Relaxed structures from a DFT study of these cases:
- perovskite BaZrO3 with 1 Ca for Ba in 8 formula units; stress-free
- perovskite CaZrO3; stress-free

They can include metastable forms, forms that only their symmetry keeps from distorting, and reference structures, such as a clean host or a free molecule. Many lattices were held, and may come from another functional. Learned potentials proposed many of the starting structures, and made any amorphous part.

A crystal, started in the perovskite structure (Ba7CaZr8O24), loosely relaxed in PBEsol with the lattice free:
{"group": "R3", "cell": {"a": 11.775, "c": 14.426}, "sites": [["Ba", "3a", 0, 0, 0.4964], ["Ba", "9b", 0.0035, 0.4995, 0.999], ["Ba", "9b", 0.167, 0.3362, 0.8321], ["Ca", "3a", 0, 0, 0.9689], ["O", "9b", 0.0004, 0.2363, 0.5009], ["O", "9b", 0.0021, 0.7839, 0.9982], ["O", "9b", 0.0023, 0.7317, 0.4984], ["O", "9b", 0.0637, 0.8945, 0.6678], ["O", "9b", 0.0644, 0.3954, 0.6691], ["O", "9b", 0.0698, 0.1706, 0.1729], ["O", "9b", 0.1594, 0.0589, 0.8381], ["O", "9b", 0.1672, 0.0997, 0.3359], ["Zr", "3a", 0, 0, 0.2487], ["Zr", "3a", 0, 0, 0.7463], ["Zr", "9b", 0.0041, 0.502, 0.749], ["Zr", "9b", 0.168, 0.8319, 0.5827]]}

A crystal, started in the perovskite structure (Ba7CaZr8O24), loosely relaxed in PBEsol with the lattice free:
{"group": "P-4m2", "cell": {"a": 8.3, "c": 8.349}, "sites": [["Ba", "1a", 0, 0, 0], ["Ba", "1b", 0.5, 0.5, 0], ["Ba", "1d", 0, 0, 0.5], ["Ba", "2g", 0, 0.5, 0.0104], ["Ba", "2g", 0, 0.5, 0.503], ["Ca", "1c", 0.5, 0.5, 0.5], ["O", "4h", 0.2628, 0.2628, 0], ["O", "4i", 0.2372, 0.2372, 0.5], ["O", "4j", 0, 0.2223, 0.2408], ["O", "4j", 0, 0.2845, 0.7611], ["O", "4k", 0.2174, 0.5, 0.2584], ["O", "4k", 0.2946, 0.5, 0.7213], ["Zr", "8l", 0.2514, 0.252, 0.7479]]}

A crystal, started in the perovskite structure (Ba7CaZr8O24), relaxed in PBEsol with the lattice free:
{"group": "Pm", "cell": {"a": 8.324, "b": 8.31, "c": 8.361, "beta": 90.15}, "sites": [["Ba", "1a", 0.0047, 0, 0.5077], ["Ba", "1a", 0.4938, 0, 0.5033], ["Ba", "1a", 0.498, 0, 0.9979], ["Ba", "1a", 0.9991, 0, 0.0005], ["Ba", "1b", 0.0029, 0.5, 0.503], ["Ba", "1b", 0.4932, 0.5, 0.9969], ["Ba", "1b", 0.496, 0.5, 0.4979], ["Ca", "1b", 0.9439, 0.5, 0.0295], ["O", "1a", 0.2178, 0, 0.2488], ["O", "1a", 0.2787, 0, 0.7466], ["O", "1a", 0.7291, 0, 0.7413], ["O", "1a", 0.7847, 0, 0.262], ["O", "1b", 0.2328, 0.5, 0.7438], ["O", "1b", 0.2851, 0.5, 0.2532], ["O", "1b", 0.7278, 0.5, 0.2273], ["O", "1b", 0.7889, 0.5, 0.7804], ["O", "2c", 0.0025, 0.2204, 0.751], ["O", "2c", 0.244, 0.2476, 0.4974], ["O", "2c", 0.2649, 0.2449, 0.9985], ["O", "2c", 0.5014, 0.2229, 0.2551], ["O", "2c", 0.5036, 0.2751, 0.7421], ["O", "2c", 0.7508, 0.2413, 0.0012], ["O", "2c", 0.7602, 0.2688, 0.5002], ["O", "2c", 0.9998, 0.2924, 0.2303], ["Zr", "2c", 0.2463, 0.2522, 0.2469], ["Zr", "2c", 0.2485, 0.2517, 0.7518], ["Zr", "2c", 0.7481, 0.2485, 0.2526], ["Zr", "2c", 0.7521, 0.2515, 0.7525]]}

A crystal, started in the perovskite structure (Ba7CaZr8O24), relaxed in r2SCAN+rVV10 with the lattice free:
{"group": "Pm", "cell": {"a": 8.354, "b": 8.344, "c": 8.382, "beta": 90.12}, "sites": [["Ba", "1a", 0.0003, 0, 0.9999], ["Ba", "1a", 0.0041, 0, 0.5068], ["Ba", "1a", 0.495, 0, 0.5028], ["Ba", "1a", 0.4985, 0, 0.9981], ["Ba", "1b", 0.0027, 0.5, 0.5029], ["Ba", "1b", 0.4944, 0.5, 0.9977], ["Ba", "1b", 0.4968, 0.5, 0.4979], ["Ca", "1b", 0.9485, 0.5, 0.0262], ["O", "1a", 0.2221, 0, 0.2502], ["O", "1a", 0.2735, 0, 0.7469], ["O", "1a", 0.7327, 0, 0.7441], ["O", "1a", 0.7803, 0, 0.259], ["O", "1b", 0.2346, 0.5, 0.7468], ["O", "1b", 0.2808, 0.5, 0.2525], ["O", "1b", 0.7316, 0.5, 0.2308], ["O", "1b", 0.7847, 0.5, 0.7764], ["O", "2c", 0.0022, 0.2252, 0.7513], ["O", "2c", 0.2444, 0.2491, 0.4978], ["O", "2c", 0.2626, 0.2449, 0.9988], ["O", "2c", 0.5015, 0.2271, 0.254], ["O", "2c", 0.5032, 0.2713, 0.7431], ["O", "2c", 0.7511, 0.2449, 0.0009], ["O", "2c", 0.7591, 0.265, 0.5], ["O", "2c", 0, 0.2885, 0.2311], ["Zr", "2c", 0.2467, 0.2523, 0.247], ["Zr", "2c", 0.2485, 0.2519, 0.752], ["Zr", "2c", 0.7488, 0.249, 0.2518], ["Zr", "2c", 0.7522, 0.2513, 0.7523]]}

A crystal, started in the perovskite structure (Ba7CaZr8O24), relaxed in LDA with the lattice free:
{"group": "Pm", "cell": {"a": 8.253, "b": 8.243, "c": 8.306, "beta": 90.15}, "sites": [["Ba", "1a", 0.0048, 0, 0.5076], ["Ba", "1a", 0.4939, 0, 0.5032], ["Ba", "1a", 0.4985, 0, 0.998], ["Ba", "1a", 0.9993, 0, 0.0005], ["Ba", "1b", 0.0031, 0.5, 0.5029], ["Ba", "1b", 0.4931, 0.5, 0.9966], ["Ba", "1b", 0.4964, 0.5, 0.4973], ["Ca", "1b", 0.9411, 0.5, 0.0296], ["O", "1a", 0.215, 0, 0.2504], ["O", "1a", 0.2814, 0, 0.7454], ["O", "1a", 0.7261, 0, 0.7433], ["O", "1a", 0.7872, 0, 0.2605], ["O", "1b", 0.2298, 0.5, 0.7454], ["O", "1b", 0.2877, 0.5, 0.2525], ["O", "1b", 0.7251, 0.5, 0.2287], ["O", "1b", 0.7924, 0.5, 0.7798], ["O", "2c", 0.0024, 0.2169, 0.7509], ["O", "2c", 0.2438, 0.2486, 0.4975], ["O", "2c", 0.2659, 0.2427, 0.9986], ["O", "2c", 0.5011, 0.2206, 0.2553], ["O", "2c", 0.5035, 0.2779, 0.7416], ["O", "2c", 0.751, 0.2437, 0.0014], ["O", "2c", 0.7608, 0.2681, 0.5004], ["O", "2c", 0.9994, 0.2955, 0.2295], ["Zr", "2c", 0.246, 0.2523, 0.2467], ["Zr", "2c", 0.2485, 0.2516, 0.7519], ["Zr", "2c", 0.7481, 0.2485, 0.2527], ["Zr", "2c", 0.7523, 0.2516, 0.7524]]}

A crystal, started in the perovskite structure (CaZrO3), relaxed in PBEsol with the lattice free:
{"group": "Pnma", "cell": {"a": 5.745, "b": 7.973, "c": 5.55}, "sites": [["Ca", "4c", 0.0521, 0.75, 0.5142], ["O", "4c", 0.0426, 0.25, 0.8904], ["O", "8d", 0.1999, 0.0584, 0.3027], ["Zr", "4a", 0, 0, 0]]}

A crystal, started in the perovskite structure (CaZrO3), relaxed in r2SCAN+rVV10 with the lattice free:
{"group": "Pnma", "cell": {"a": 5.758, "b": 7.99, "c": 5.562}, "sites": [["Ca", "4c", 0.0523, 0.75, 0.5137], ["O", "4c", 0.0423, 0.25, 0.891], ["O", "8d", 0.1994, 0.0578, 0.3034], ["Zr", "4a", 0, 0, 0]]}

A crystal, started in the perovskite structure (CaZrO3), relaxed in LDA with the lattice free:
{"group": "Pnma", "cell": {"a": 5.701, "b": 7.896, "c": 5.494}, "sites": [["Ca", "4c", 0.0544, 0.75, 0.5152], ["O", "4c", 0.0446, 0.25, 0.8872], ["O", "8d", 0.1992, 0.0603, 0.3037], ["Zr", "4a", 0, 0, 0]]}
